Relaxed structures: Pm-3m MgPd(110) on Fm-3m TiN(100)

2 cells of MgPd(110) on 3 of TiN(100), with [001] along [011]; the film is strained by +1.0% and −4.8% in the plane and +2.3% along its normal. The learned potential PET-MAD placed the film on the substrate, for up to three pairs of terminations. DFT then relaxed up to 6 Å on each side of the interface, with the rest of the substrate held and the rest of the film rigid, and the same atoms of each slab alone.

The strained slab of Pm-3m MgPd(110) alone (12 Mg and 12 Pd atoms), relaxed in r2SCAN+rVV10:
24
Lattice="2.9929 0 0 0 8.9787 0 0 0 25.6" pbc="T T F"
Mg 1.503 0.755 7.023
Mg 1.503 5.245 7.023
Pd 0.007 3 7.333
Pd 0.007 7.489 7.333
Pd 0.007 0.755 9.377
Pd 0.007 5.244 9.377
Mg 1.504 2.999 9.471
Mg 1.504 7.489 9.471
Mg 1.504 0.757 11.66
Pd 0.007 3.002 11.707
Mg 1.504 5.246 11.66
Pd 0.007 7.491 11.707
Pd 0.007 0.76 13.931
Mg 1.504 3.004 13.931
Pd 0.007 5.249 13.931
Mg 1.504 7.494 13.931
Mg 1.504 0.756 16.162
Pd 0.008 3.001 16.195
Mg 1.504 5.246 16.162
Pd 0.008 7.491 16.195
Pd 0.008 0.757 18.313
Pd 0.008 5.246 18.313
Mg 1.503 3.003 18.524
Mg 1.503 7.492 18.524
